Relaxed point defects in TiCaAg2O4 (C2/c)

Each is one defect in a periodic cell, named by the atoms that it adds and removes. Nearby atoms may have rearranged, and its site needn't be the most stable one. Unless it was free, the lattice is the bulk crystal's, which may come from another functional.

O in place of one Ti atom (Ag20Ca10O41Ti9, charge -6), loosely relaxed in r2SCAN:
80
Lattice="-7.9508 -3.291 5.2393 3.4537 -3.291 10.5717 -6.4518 9.8729 -0.0311" pbc="T T T"
Ag -3.807 2.63 1.239
Ag -3.563 5.617 1.327
Ca -6.828 7.546 1.293
O -1.958 2.939 1.736
O -1.804 -0.847 2.273
O -6.353 1.237 3.235
O -6.4 3.979 3.154
O -6.365 7.422 3.537
O 0.244 0.182 3.824
Ag -4.435 4.12 3.82
Ag -10.818 7.289 3.837
Ag -4.341 0.882 3.927
Ti -7.573 2.399 3.87
Ca -7.703 5.679 3.92
Ti -1.145 -0.949 4.004
Ag -4.367 7.361 4.025
O -8.742 1 4.323
O -2.485 4.477 4.323
Ca -7.301 -0.982 4.487
O -8.904 7.478 4.496
O -2.358 0.576 4.656
O -8.983 3.94 4.657
O -13.347 5.68 5.542
O -5.845 0.425 5.576
O -7.095 2.844 5.742
O -0.627 2.101 6.038
O -0.752 -0.797 6.087
O -7.154 5.541 6.194
Ag -5.094 2.43 6.409
Ti -1.889 0.771 6.504
Ti -8.386 4.104 6.538
Ag -11.564 5.719 6.484
Ag 1.238 -0.953 6.628
Ca -8.041 0.861 6.6
Ag -5.114 5.653 6.585
Ca -2.048 -2.503 6.687
O -7.386 -1.285 6.884
O -3.09 2.18 6.964
Ag -5.313 -1.11 7.082
O -9.627 5.453 7.094
O -3.104 5.852 7.131
O -9.55 2.646 7.252
O -3.199 -0.656 7.384
O -7.794 3.896 8.458
O -1.354 0.628 8.555
Ca -8.822 -1.185 8.688
O -1.331 -2.187 8.886
O -7.887 1.062 8.918
Ag -5.839 4.05 9.051
Ti -2.619 -0.81 9.209
Ti -9.154 2.436 9.174
Ca -2.621 2.445 9.18
Ti -2.676 5.749 9.2
Ag -5.766 -2.697 9.275
Ag 0.665 -2.391 9.268
Ag -5.882 0.848 9.305
Ca -8.909 5.707 9.27
O 2.613 -2.749 9.59
O -3.79 -2.295 9.58
O -3.899 4.289 9.612
O -3.915 0.657 9.902
O -10.328 4 9.881
O -8.592 2.678 11.084
O -2.294 -0.675 11.174
O -2.158 2.211 11.44
O -2.202 -4.333 11.524
Ca -9.773 0.741 11.665
Ag -6.647 2.49 11.727
Ca -3.63 -2.497 11.817
Ti -3.421 0.857 11.837
Ag -6.675 -0.873 11.903
Ti -9.929 4.094 11.863
Ag -0.243 -4.159 12.112
O -4.662 2.262 12.201
O -4.71 -4.448 12.316
O -4.761 -0.581 12.547
O -9.304 3.901 13.719
O -9.343 0.947 13.831
Ag -7.318 -2.509 14.475
Ag -7.439 0.811 14.507

O in place of one Ti atom (Ag20Ca10O41Ti9, charge -1, atomic moments summing to 0.9 μB), loosely relaxed in r2SCAN:
80
Lattice="-7.9508 -3.291 5.2393 3.4537 -3.291 10.5717 -6.4518 9.8729 -0.0311" pbc="T T T"
Ca -6.833 7.599 1.292
O -1.52 2.425 1.653
O -1.799 -0.726 2.261
O -6.314 3.951 3.218
O -6.364 1.049 3.608
O -6.343 7.609 3.554
Ag -4.34 4.145 3.826
Ag -10.832 7.404 3.823
Ti -7.582 2.496 3.896
Ca -7.611 5.767 3.92
Ti -1.135 -0.835 3.978
Ag -4.352 7.402 4.008
Ag -4.375 0.824 4.106
O -2.332 4.324 4.249
O -8.852 1.127 4.323
O -8.893 7.585 4.437
O -8.846 3.945 4.64
O -2.404 0.665 4.713
O -13.373 5.814 5.589
O -7.023 2.756 5.812
O -0.708 -0.695 6.029
O -7.195 -0.966 6.15
O -7.091 5.552 6.188
Ag -11.531 5.703 6.382
Ag 1.29 -0.879 6.544
Ag -5.085 2.5 6.486
Ca -1.973 -2.446 6.641
O -8.332 -1.779 6.64
Ti -1.867 0.815 6.602
Ca -8.239 1.045 6.551
Ag -11.527 2.487 6.617
Ti -8.321 4.181 6.563
Ag -5.069 5.735 6.585
Ag -5.22 -0.964 6.916
O -3.129 2.201 6.997
O -9.599 5.495 7
O -3.073 5.907 7.111
O -9.571 2.689 7.259
O -3.215 -0.635 7.381
O -1.38 0.638 8.545
O -7.797 3.946 8.466
O -7.783 1.086 8.791
O -1.407 -2.197 8.876
O -7.758 -2.813 8.955
Ag 0.574 -2.513 9.13
Ag -5.838 4.141 9.097
Ca -8.946 -0.924 9.151
Ti -9.079 2.466 9.188
Ca -2.59 2.483 9.23
Ca -9.066 5.738 9.223
Ti -2.637 -0.801 9.255
Ag -5.808 0.898 9.314
Ag -5.832 -2.528 9.365
O 2.51 -2.79 9.481
O -3.872 4.325 9.606
O -3.859 -2.206 9.685
O -10.321 3.918 9.847
O -3.862 0.665 9.973
O -8.548 2.653 11.064
O -2.084 -0.622 11.175
O -8.557 -1.123 11.432
O -2.123 -4.371 11.454
Ag -0.058 -0.963 11.537
O -2.113 2.261 11.495
Ca -9.81 0.801 11.754
Ag -6.601 2.47 11.758
Ti -9.868 4.083 11.814
Ca -3.302 -2.448 11.913
Ag -6.57 -0.863 11.936
Ti -3.343 0.894 11.873
Ag -0.199 -4.197 12.083
O -4.638 -4.353 12.181
O -4.609 2.245 12.236
O -4.606 -0.633 12.575
O -9.324 3.976 13.697
O -9.296 1.018 13.908
Ag -7.384 -2.38 14.417
Ca -4.303 -4.192 14.468
Ag -7.346 0.848 14.502
Ti -10.581 2.483 14.454

O in place of one Ti atom (Ag20Ca10O41Ti9, charge -3, atomic moments summing to 0.9 μB), loosely relaxed in r2SCAN:
80
Lattice="-7.9508 -3.291 5.2393 3.4537 -3.291 10.5717 -6.4518 9.8729 -0.0311" pbc="T T T"
Ag -3.758 2.627 1.132
Ca -6.836 7.577 1.286
O -1.91 2.863 1.845
O -1.832 -0.828 2.259
O -6.343 3.973 3.206
O -6.327 1.106 3.496
O -6.35 7.552 3.54
Ag -4.373 4.163 3.839
Ti -1.126 -0.847 3.949
Ti -7.538 2.465 3.912
Ca -7.66 5.756 3.922
Ag -10.829 7.389 3.889
Ag -4.362 7.393 4.009
Ag -4.358 0.801 4.064
O -8.808 1.117 4.33
O -2.373 4.344 4.283
O -8.879 7.567 4.509
O -2.384 0.639 4.714
O -8.858 3.938 4.665
O -13.341 5.745 5.586
O -6.996 2.749 5.799
O -6.695 -0.541 5.9
O -0.667 -0.703 6.035
O -7.065 5.508 6.176
Ag -11.506 5.671 6.41
Ag -5.047 2.481 6.471
O -8.83 -1.336 6.622
Ag 1.307 -0.909 6.567
Ti -1.793 0.79 6.592
Ca -8.135 0.965 6.577
Ag -11.533 2.48 6.61
Ti -8.324 4.143 6.559
Ag -5.053 5.685 6.592
Ca -1.861 -2.48 6.674
Ag -4.941 -0.721 6.699
O -3.086 2.166 6.991
O -9.561 5.496 7.017
O -3.062 5.855 7.114
O -9.558 2.674 7.252
O -3.061 -0.668 7.39
O -7.79 3.924 8.469
O -1.331 0.632 8.571
O -7.817 1.076 8.844
O -7.764 -2.874 8.907
O -1.378 -2.214 8.941
Ca -8.927 -0.989 9.056
Ag -5.825 4.088 9.094
Ag -5.829 -2.528 9.241
Ag 0.593 -2.535 9.247
Ti -9.117 2.449 9.177
Ca -2.569 2.448 9.222
Ca -9.039 5.712 9.235
Ti -2.614 5.721 9.217
Ti -2.627 -0.833 9.263
Ag -5.83 0.88 9.3
O 2.529 -2.886 9.51
O -3.86 -2.231 9.627
O -3.853 4.261 9.602
O -3.881 0.665 9.936
O -10.334 3.927 9.852
O -8.568 2.657 11.066
O -2.243 -0.664 11.191
O -8.528 -1.133 11.375
O -2.173 -4.366 11.464
O -2.133 2.219 11.492
Ca -9.78 0.769 11.73
Ag -6.628 2.49 11.745
Ti -9.875 4.064 11.849
Ca -3.448 -2.493 11.89
Ag -6.577 -0.851 11.916
Ti -3.413 0.883 11.864
Ag -0.23 -4.21 12.051
O -4.647 2.252 12.232
O -4.66 -4.41 12.269
O -4.646 -0.616 12.584
O -9.312 3.922 13.7
O -9.276 0.963 13.881
Ag -7.338 -2.386 14.434
Ag -7.342 0.813 14.51
Ca -4.301 -4.267 14.613

O in place of one Ti atom (Ag20Ca10O41Ti9, charge -5, atomic moments summing to 0.9 μB), loosely relaxed in r2SCAN:
80
Lattice="-7.9508 -3.291 5.2393 3.4537 -3.291 10.5717 -6.4518 9.8729 -0.0311" pbc="T T T"
Ag -3.779 2.622 1.218
Ag -3.569 5.642 1.33
Ca -6.83 7.551 1.285
O -1.91 2.842 1.691
O -1.819 -0.854 2.262
O -6.391 3.987 3.171
O -6.331 1.233 3.316
O -6.372 7.456 3.537
O 0.214 0.242 3.787
Ag -4.415 4.124 3.806
Ag -10.818 7.288 3.823
Ag -4.313 0.924 3.874
Ti -7.586 2.43 3.882
Ca -7.704 5.7 3.917
Ti -1.153 -0.926 3.984
Ag -4.382 7.359 4.026
O -8.745 1.013 4.31
O -2.444 4.409 4.298
Ca -7.374 -1.001 4.42
O -8.911 7.499 4.497
O -2.373 0.602 4.658
O -8.951 3.927 4.655
O -5.793 0.265 5.535
O -13.349 5.701 5.547
O -7.075 2.794 5.766
O -0.747 -0.777 6.075
O -0.63 2.109 6.063
O -7.141 5.524 6.185
Ag -5.094 2.439 6.416
Ag -11.551 5.652 6.439
Ti -1.887 0.772 6.511
Ti -8.37 4.105 6.547
Ag 1.24 -0.951 6.638
Ca -8.094 0.864 6.585
Ag -5.111 5.664 6.589
Ca -2.017 -2.5 6.681
O -7.318 -1.229 6.884
O -3.108 2.173 6.965
Ag -5.307 -1.05 7.117
O -9.622 5.453 7.068
O -3.107 5.848 7.133
O -9.555 2.643 7.248
O -3.209 -0.665 7.386
O -7.807 3.911 8.46
O -1.365 0.616 8.552
Ca -8.856 -1.11 8.764
O -1.361 -2.204 8.899
O -7.861 1.088 8.897
Ag -5.851 4.069 9.067
Ti -2.618 -0.815 9.221
Ag 0.624 0.781 9.233
Ti -9.154 2.435 9.173
Ca -2.616 2.443 9.186
Ti -2.678 5.736 9.198
Ag -5.804 -2.674 9.32
Ag 0.639 -2.419 9.278
Ag -5.874 0.887 9.338
Ca -8.97 5.704 9.261
O 2.591 -2.773 9.586
O -3.835 -2.279 9.602
O -3.899 4.28 9.605
O -3.911 0.658 9.917
O -10.349 3.969 9.876
O -8.6 2.673 11.079
O -2.277 -0.668 11.176
O -2.154 2.215 11.448
O -2.206 -4.346 11.508
Ca -9.785 0.746 11.679
Ag -6.653 2.497 11.735
Ti -3.417 0.867 11.845
Ca -3.577 -2.495 11.852
Ag -6.664 -0.879 11.916
Ti -9.931 4.09 11.864
Ag -0.244 -4.184 12.078
O -4.665 2.258 12.205
O -4.705 -4.435 12.325
O -4.739 -0.593 12.559
O -9.311 3.899 13.712
O -9.332 0.946 13.842
Ag -7.416 0.796 14.497

Ag in place of one O atom (Ag21Ca10O39Ti10, charge +1), loosely relaxed in r2SCAN:
80
Lattice="-7.9508 -3.291 5.2393 3.4537 -3.291 10.5717 -6.4518 9.8729 -0.0311" pbc="T T T"
Ag -3.568 2.429 1.2
Ca -6.893 7.405 1.292
Ag -3.563 5.685 1.403
O -1.57 2.24 1.649
O -1.675 -0.654 2.049
O -6.312 3.905 3.247
O -6.387 7.661 3.527
O -6.396 1.041 3.575
Ag -4.321 4.15 3.806
Ca -1.421 2.303 3.9
Ti -7.59 2.469 3.942
Ag -10.843 7.422 3.855
Ti -1.192 -0.862 3.951
Ca -7.551 5.717 3.959
Ag -4.423 7.495 3.981
Ag -4.432 0.759 4.066
O -8.855 7.612 4.338
O -8.853 1.115 4.432
O -2.484 0.543 4.712
O -8.851 3.952 4.672
O -13.552 5.898 5.837
O -0.65 -0.645 5.877
O -7.062 2.699 5.85
O -7.043 -1.157 6.108
O -7.087 5.493 6.232
Ag -5.027 2.688 6.282
Ag -5.005 -1.111 6.487
Ag 1.312 -0.841 6.504
Ag -11.589 5.686 6.476
Ti -8.272 -2.494 6.594
Ca -1.883 -2.452 6.618
Ca -8.162 0.825 6.623
Ti -1.874 0.787 6.628
Ti -8.337 4.119 6.569
Ag -5.105 5.734 6.708
O -3.136 2.211 7.007
O -9.601 5.476 6.986
O -3.134 -0.654 7.329
O -9.535 2.574 7.293
O -3.139 5.938 7.31
Ag -5.208 0.902 8.308
O -7.894 -2.636 8.496
O -1.336 0.633 8.501
O -7.89 3.909 8.547
O -1.36 -2.2 8.86
Ag -5.872 3.944 9.133
Ag -5.954 -2.103 9.2
Ti -9.323 2.721 9.225
Ti -2.707 5.726 9.235
Ca -9.077 5.82 9.218
Ag 0.604 -2.477 9.344
Ti -2.608 -0.82 9.311
Ca -2.468 2.466 9.28
O -10.234 1.094 9.547
O -3.891 -2.147 9.646
O -3.872 4.31 9.595
Ag -7.161 0.791 9.87
O -10.431 4.031 9.871
O 2.546 -2.717 9.978
O -3.738 0.68 9.989
O -8.635 2.706 11.104
O -2.089 -0.696 11.214
O -8.618 -1.094 11.389
O -2.149 -4.358 11.482
O -2.118 2.223 11.552
Ca -9.831 0.843 11.834
Ca -3.404 -2.441 11.9
Ti -3.397 0.837 11.865
Ag -6.645 2.62 11.891
Ag -0.162 -4.131 11.958
Ag -6.625 -0.952 11.997
Ti -9.812 4.156 11.952
O -4.661 -4.383 12.257
O -4.651 2.19 12.296
O -4.658 -0.645 12.611
O -9.358 3.994 13.781
O -9.302 1.143 14.062
Ca -4.285 -4.129 14.515
Ag -7.359 -2.441 14.463
Ag -7.333 0.901 14.574

Ag in place of one O atom (Ag21Ca10O39Ti10, charge +3), loosely relaxed in r2SCAN:
80
Lattice="-7.9508 -3.291 5.2393 3.4537 -3.291 10.5717 -6.4518 9.8729 -0.0311" pbc="T T T"
Ag -3.656 2.392 1.246
Ti -0.386 0.793 1.344
Ca -6.947 7.42 1.274
O -1.657 2.198 1.716
O -1.683 -0.63 2.061
O -6.298 3.933 3.223
O -6.385 1.083 3.547
O -6.4 7.648 3.513
Ag -4.236 4.167 3.679
Ti -7.622 2.446 3.941
Ca -7.585 5.723 3.944
Ag -10.844 7.425 3.852
Ti -1.182 -0.874 3.965
Ag -4.411 0.794 4.027
Ca -1.287 2.292 3.964
Ag -4.431 7.526 3.974
O -8.867 7.625 4.332
O -8.885 1.077 4.391
O -2.469 0.58 4.707
O -8.863 3.952 4.667
O -13.572 5.918 5.838
O -0.678 -0.654 5.896
O -7.119 2.636 5.851
Ag -5.035 2.874 6.021
O -7.117 -1.073 6.227
O -0.671 2.175 6.214
O -7.098 5.481 6.232
Ti -8.369 4.122 6.547
Ag -11.611 5.699 6.505
Ca -1.935 -2.463 6.605
Ag -5.109 -0.999 6.604
Ag 1.281 -0.884 6.552
Ca -8.408 0.837 6.57
Ti -1.913 0.781 6.606
Ag -11.549 2.489 6.613
Ag -5.115 5.771 6.704
O -3.177 2.252 6.95
O -9.612 5.469 7.01
O -3.191 -0.64 7.32
O -9.592 2.644 7.289
O -3.134 5.941 7.29
Ag -5.017 1.32 8.127
O -7.86 -2.663 8.513
O -1.398 0.621 8.518
O -7.849 3.82 8.546
O -1.367 -2.163 8.848
Ag -5.892 -2.475 9.123
Ag -5.862 4.021 9.098
Ti -9.349 2.765 9.238
Ti -2.694 5.746 9.223
Ca -8.988 5.815 9.23
Ag 0.613 -2.428 9.331
Ti -2.624 -0.823 9.264
Ag 0.52 0.712 9.338
Ca -2.446 2.494 9.271
O -10.12 1.07 9.483
O -3.906 -2.185 9.611
O -3.879 4.327 9.571
O -3.859 0.697 9.938
O -10.441 4.074 9.882
O 2.555 -2.671 9.985
Ag -6.031 0.174 10.236
O -8.621 2.713 11.047
O -2.172 -0.643 11.185
O -2.165 -4.339 11.505
O -2.143 2.242 11.529
Ag -6.664 2.51 11.73
Ca -9.795 0.861 11.813
Ca -3.469 -2.437 11.877
Ti -3.348 0.856 11.919
Ag -0.183 -4.108 11.993
Ti -9.835 4.176 11.954
O -4.693 2.159 12.246
O -4.679 -4.386 12.297
Ag -6.759 -1.086 12.358
O -4.716 -0.649 12.635
O -9.349 3.977 13.778
O -9.305 1.161 14.059
Ca -4.174 -4.124 14.549
Ag -7.346 0.937 14.595

Ag in place of one O atom (Ag21Ca10O39Ti10, charge -1), loosely relaxed in r2SCAN:
80
Lattice="-7.9508 -3.291 5.2393 3.4537 -3.291 10.5717 -6.4518 9.8729 -0.0311" pbc="T T T"
Ca -6.993 7.415 1.245
Ag -3.632 2.44 1.253
Ag -3.658 5.731 1.438
O -1.623 2.209 1.609
O -1.711 -0.643 2.071
O -6.442 3.862 3.2
O -6.379 7.67 3.464
O -6.451 1.052 3.587
Ag -4.188 4.349 3.842
Ca -1.605 2.223 3.858
Ca -7.523 5.727 3.924
Ag -10.832 7.42 3.851
Ti -1.181 -0.895 3.968
Ti -7.627 2.491 3.972
Ag -4.412 7.414 3.961
Ag -4.494 0.755 4.123
O -8.84 7.579 4.344
O -8.908 1.12 4.487
O -8.907 4.031 4.632
O -2.545 0.447 4.775
O -13.582 5.888 5.842
O -0.617 -0.686 5.857
O -7.186 2.71 5.863
Ag -4.958 2.948 5.98
O -0.684 2.155 6.056
O -7.093 -1.132 6.154
O -7.123 5.518 6.196
Ag -5.017 5.723 6.373
Ag -5.03 -1.198 6.504
Ag 1.321 -0.874 6.501
Ti -8.38 4.174 6.498
Ag -11.622 5.687 6.486
Ti -8.287 -2.496 6.581
Ca -1.86 -2.45 6.642
Ti -1.886 0.784 6.63
Ca -8.268 0.87 6.753
O -9.638 5.555 7
O -3.045 2.187 7.051
O -9.644 2.738 7.241
O -3.134 -0.69 7.342
O -3.115 5.973 7.307
Ag -4.941 1.079 7.943
O -7.938 -2.617 8.512
O -1.338 0.606 8.522
O -7.893 3.978 8.53
O -1.369 -2.192 8.892
Ag -5.802 3.408 9.039
Ti -9.218 2.83 9.144
Ag -5.97 -2.218 9.185
Ag 0.579 0.822 9.231
O -8.971 1.028 9.185
Ti -2.726 5.718 9.176
Ca -9.104 5.859 9.233
Ti -2.649 -0.802 9.327
Ca -2.445 2.476 9.284
Ag 0.593 -2.453 9.374
O -3.872 4.333 9.565
O -3.926 -2.154 9.659
Ag -6.766 0.601 9.716
O -10.425 4.062 9.92
O 2.539 -2.722 9.973
O -3.745 0.665 9.976
O -8.661 2.794 11.134
O -2.142 -0.697 11.247
O -2.169 -4.295 11.5
O -2.193 2.242 11.563
Ca -9.812 0.857 11.685
Ag -6.693 2.52 11.788
Ca -3.464 -2.433 11.917
Ti -3.461 0.819 11.886
Ag -0.205 -4.071 12.012
Ag -6.688 -0.995 11.96
Ti -9.813 4.174 11.963
O -4.681 -4.358 12.304
O -4.718 2.194 12.283
O -4.759 -0.675 12.591
O -9.355 4.034 13.812
O -9.315 1.132 13.947
Ag -7.365 0.958 14.503
Ca -4.31 -4.102 14.56

Ag in place of one O atom (Ag21Ca10O39Ti10, charge -3), loosely relaxed in r2SCAN:
80
Lattice="-7.9508 -3.291 5.2393 3.4537 -3.291 10.5717 -6.4518 9.8729 -0.0311" pbc="T T T"
Ca -7.03 7.364 1.222
Ag -3.578 2.328 1.329
Ag -3.65 5.696 1.426
O -1.569 2.156 1.699
O -1.7 -0.653 2.084
O -6.369 3.78 3.249
O -6.429 7.612 3.442
O -6.435 0.994 3.571
Ti -1.202 -0.916 3.92
Ca -1.284 2.175 3.948
Ag -4.145 4.254 3.885
Ag -4.474 7.393 3.918
Ag -10.859 7.473 3.881
Ag -4.435 0.79 4.018
Ti -7.592 2.449 3.973
Ca -7.477 5.672 3.974
O -8.848 7.562 4.381
O -8.881 1.076 4.508
O -8.873 3.979 4.637
O -2.505 0.495 4.73
O -0.649 -0.659 5.857
O -7.156 2.665 5.883
O -13.554 5.845 5.851
O -7.082 -1.137 6.142
Ag -4.987 2.789 6.054
O -0.745 2.197 6.202
O -7.116 5.492 6.243
Ag -4.973 5.599 6.216
Ag -5.026 -1.04 6.513
Ag 1.264 -0.855 6.527
Ti -8.375 4.148 6.521
Ca -2.008 4.127 6.477
Ag -11.591 5.69 6.452
Ti -8.221 -2.55 6.64
Ca -1.829 -2.459 6.639
Ti -1.931 0.741 6.648
Ca -8.301 0.844 6.77
O -9.617 5.556 6.978
O -3.17 2.112 7.112
O -9.669 2.732 7.168
O -3.101 -0.705 7.339
O -3.199 5.995 7.365
Ag -5.131 1.142 8.248
O -7.811 -2.729 8.497
O -1.302 0.581 8.513
O -7.96 3.919 8.518
O -1.319 -2.215 8.869
O -9.08 1.033 9.075
Ti -9.349 2.845 9.129
Ag -6.001 -1.391 9.2
Ag 0.607 0.794 9.229
Ti -2.707 5.718 9.182
Ca -9.079 5.865 9.216
Ca -2.371 2.455 9.287
Ag 0.615 -2.509 9.409
Ti -2.611 -0.841 9.361
O -3.78 4.272 9.522
O -3.887 -2.153 9.642
Ag -5.94 3.67 9.637
O -10.504 4.19 9.842
O 2.549 -2.767 10.017
O -3.664 0.653 10
Ag -6.946 1.06 10.066
O -8.939 2.732 11.052
O -2.071 -0.779 11.264
O -2.257 -4.322 11.488
O -2.141 2.228 11.539
Ag -0.168 -4.293 11.821
Ca -3.503 -2.465 11.898
Ti -3.401 0.788 11.93
Ti -9.896 4.164 11.915
Ag -6.707 -0.928 12.016
Ag -6.722 2.776 12.173
O -4.757 -4.352 12.328
O -4.556 2.091 12.39
O -4.741 -0.711 12.623
O -9.367 4.022 13.784
O -9.279 1.13 13.913
Ag -7.317 0.973 14.46
Ca -4.311 -4.149 14.566

Ag in place of one O atom (Ag21Ca10O39Ti10, charge +2, atomic moments summing to 0.7 μB), loosely relaxed in r2SCAN:
80
Lattice="-7.9508 -3.291 5.2393 3.4537 -3.291 10.5717 -6.4518 9.8729 -0.0311" pbc="T T T"
Ag -3.616 2.418 1.195
Ca -6.92 7.41 1.284
Ag -3.586 5.728 1.401
O -1.617 2.224 1.645
O -1.674 -0.636 2.061
O -6.308 3.909 3.241
O -6.384 7.667 3.521
O -6.381 1.049 3.556
Ag -4.294 4.173 3.748
Ca -1.49 2.275 3.891
Ti -7.567 2.463 3.948
Ag -10.836 7.414 3.859
Ti -1.187 -0.867 3.961
Ca -7.545 5.72 3.954
Ag -4.432 0.727 4.063
O -8.849 7.609 4.333
O -8.85 1.104 4.417
O -2.497 0.522 4.737
O -8.845 3.957 4.676
O -13.559 5.912 5.844
O -0.655 -0.648 5.896
O -7.067 2.672 5.852
Ag -4.999 2.758 6.141
O -7.067 -1.113 6.173
O -7.091 5.488 6.24
Ag 1.303 -0.867 6.536
Ag -11.597 5.7 6.504
Ti -8.292 -2.49 6.588
Ca -1.913 -2.456 6.613
Ag -5.062 -0.993 6.595
Ca -8.269 0.837 6.604
Ti -1.869 0.778 6.631
Ti -8.359 4.122 6.554
Ag -5.106 5.747 6.708
O -3.139 2.225 6.998
O -9.603 5.474 7.009
O -3.15 -0.632 7.329
O -9.559 2.613 7.289
O -3.129 5.938 7.298
Ag -5.121 1.224 8.308
O -7.897 -2.62 8.516
O -1.344 0.636 8.506
O -7.858 3.855 8.554
O -1.359 -2.166 8.853
Ag -5.859 4.017 9.116
Ag -5.927 -2.325 9.172
Ti -9.334 2.749 9.239
Ag -12.365 4.248 9.209
Ti -2.687 5.738 9.229
Ca -8.998 5.819 9.227
Ag 0.616 -2.441 9.33
Ti -2.635 -0.817 9.292
Ag 0.581 0.795 9.269
Ca -2.432 2.477 9.296
O -10.194 1.092 9.516
O -3.896 -2.179 9.622
O -3.863 4.317 9.582
Ag -6.934 0.393 9.92
O -10.426 4.063 9.877
O 2.557 -2.698 9.981
O -3.798 0.685 9.973
O -8.622 2.702 11.062
O -2.135 -0.677 11.196
O -8.6 -1.086 11.359
O -2.149 -4.356 11.499
O -2.138 2.221 11.559
Ca -9.805 0.85 11.822
Ag -6.649 2.521 11.757
Ca -3.432 -2.443 11.886
Ti -3.414 0.836 11.869
Ag -0.166 -4.124 11.982
Ti -9.822 4.164 11.955
Ag -6.655 -1.044 12.158
O -4.664 -4.389 12.28
O -4.681 2.181 12.278
O -4.668 -0.647 12.626
O -9.347 3.983 13.782
O -9.291 1.153 14.06
Ca -4.226 -4.127 14.536
Ag -7.327 0.915 14.585

Ag in place of one O atom (Ag21Ca10O39Ti10, charge -4, atomic moments summing to 0.7 μB), loosely relaxed in r2SCAN:
80
Lattice="-7.9508 -3.291 5.2393 3.4537 -3.291 10.5717 -6.4518 9.8729 -0.0311" pbc="T T T"
Ca -7.028 7.359 1.22
Ag -3.577 2.34 1.346
Ag -3.655 5.694 1.411
O -1.569 2.156 1.716
O -1.702 -0.657 2.073
O -6.363 3.802 3.267
O -6.437 7.599 3.435
O -6.42 0.999 3.581
Ti -1.192 -0.91 3.922
Ag -4.131 4.293 3.882
Ag -4.483 7.368 3.921
Ag -10.861 7.479 3.872
Ca -1.235 2.181 3.965
Ti -7.584 2.453 3.98
Ca -7.518 5.678 3.964
Ag -4.421 0.812 4.051
O -8.855 7.577 4.38
O -8.869 1.065 4.507
O -8.892 3.975 4.619
O -2.482 0.504 4.732
O -0.633 -0.676 5.849
O -13.56 5.847 5.848
O -7.184 2.681 5.885
Ag -4.966 2.845 6.035
O -7.087 -1.143 6.153
O -0.745 2.181 6.215
O -7.132 5.496 6.221
Ag -4.999 5.612 6.257
Ag -11.596 5.702 6.433
Ag -5.033 -1.032 6.54
Ag 1.278 -0.847 6.521
Ti -8.388 4.136 6.514
Ca -1.998 4.116 6.492
Ti -8.236 -2.556 6.64
Ca -1.831 -2.457 6.636
Ti -1.929 0.747 6.66
Ca -8.289 0.845 6.774
O -9.632 5.572 6.964
O -3.127 2.103 7.137
O -9.681 2.732 7.149
O -3.1 -0.716 7.354
O -3.205 5.997 7.362
Ag -5.165 1.186 8.214
O -7.811 -2.751 8.489
O -1.293 0.568 8.534
O -7.997 3.935 8.502
O -1.323 -2.226 8.867
O -9.053 1.037 9.047
Ti -9.367 2.837 9.119
Ag -5.99 -1.385 9.246
Ag 0.618 0.791 9.234
Ti -2.714 5.72 9.183
Ca -9.097 5.862 9.203
Ca -2.385 2.444 9.295
Ag 0.61 -2.507 9.407
Ti -2.616 -0.836 9.358
O -3.779 4.285 9.539
Ag -5.946 3.615 9.603
O -3.878 -2.161 9.658
O -10.518 4.2 9.85
O 2.545 -2.752 10.01
O -3.675 0.641 10
Ag -6.934 1.044 10.082
O -8.962 2.727 11.039
O -2.064 -0.777 11.267
O -2.255 -4.33 11.476
O -2.143 2.222 11.538
Ag -0.155 -4.334 11.779
Ca -3.48 -2.469 11.908
Ti -3.405 0.772 11.937
Ti -9.901 4.164 11.902
Ag -6.686 -0.927 12.02
Ag -6.731 2.748 12.166
O -4.75 -4.343 12.343
O -4.548 2.091 12.375
O -4.703 -0.709 12.631
O -9.365 4.022 13.776
O -9.297 1.124 13.917
Ag -7.33 0.97 14.438
Ca -4.286 -4.149 14.574

Ag in place of one Ti atom (Ag21Ca10O40Ti9, charge -3), relaxed in r2SCAN:
80
Lattice="-7.9508 -3.291 5.2393 3.4537 -3.291 10.5717 -6.4518 9.8729 -0.0311" pbc="T T T"
Ag -3.72 2.592 1.243
Ca -6.818 7.517 1.29
Ag -3.587 5.726 1.367
O -1.843 2.588 1.82
O -1.794 -0.84 2.252
O -6.35 3.969 3.207
O -6.312 1.125 3.472
O -6.333 7.59 3.553
Ag -4.378 4.153 3.838
Ca -1.145 2.387 3.891
Ti -7.551 2.466 3.913
Ca -7.636 5.753 3.927
Ag -10.804 7.385 3.878
Ti -1.124 -0.846 3.999
Ag -4.344 0.829 4.035
Ag -4.347 7.409 4.018
O -8.803 1.097 4.264
O -2.391 4.391 4.334
O -8.853 7.575 4.492
O -8.851 3.934 4.648
O -2.404 0.612 4.745
O -13.355 5.751 5.595
O -7.052 2.687 5.819
O -6.845 -0.695 6.002
O -0.661 -0.7 6.036
O -7.063 5.498 6.171
Ag -11.497 5.657 6.388
Ag -8.315 -2.389 6.549
Ca -8.317 0.857 6.541
Ag -5.097 2.416 6.49
Ag 1.323 -0.892 6.569
Ti -1.832 0.794 6.612
Ti -8.31 4.118 6.56
Ag -5.054 5.692 6.594
Ca -1.879 -2.477 6.67
Ag -4.999 -0.711 6.669
O -3.107 2.192 6.988
O -9.556 5.485 6.997
O -3.064 5.878 7.136
O -9.573 2.68 7.259
O -3.094 -0.653 7.376
O -7.794 3.936 8.468
O -1.359 0.646 8.577
O -7.842 1.079 8.82
O -7.818 -2.776 8.913
O -1.375 -2.204 8.918
Ag -5.836 4.117 9.098
Ag 0.625 -2.442 9.218
Ti -9.1 2.45 9.169
Ca -2.606 2.462 9.219
Ca -9.047 5.73 9.215
Ti -2.618 5.744 9.177
Ag -5.859 -2.452 9.257
Ti -2.622 -0.819 9.254
Ag -5.847 0.854 9.261
O 2.592 -2.755 9.507
O -3.865 -2.217 9.617
O -3.865 4.324 9.601
O -3.897 0.667 9.935
O -10.323 3.945 9.854
O -8.555 2.661 11.065
O -2.201 -0.629 11.174
O -2.148 -4.356 11.449
O -8.555 -1.127 11.429
O -2.141 2.226 11.477
Ag -6.613 2.485 11.736
Ca -9.772 0.793 11.762
Ti -9.85 4.082 11.81
Ca -3.413 -2.458 11.855
Ag -6.585 -0.864 11.92
Ti -3.404 0.865 11.856
Ag -0.206 -4.204 12.046
O -4.626 -4.388 12.22
O -4.637 2.251 12.24
O -4.642 -0.616 12.563
O -9.271 3.911 13.668
O -9.292 0.986 13.918
Ag -7.35 -2.431 14.44
Ca -4.091 -4.171 14.512
Ag -7.34 0.815 14.503
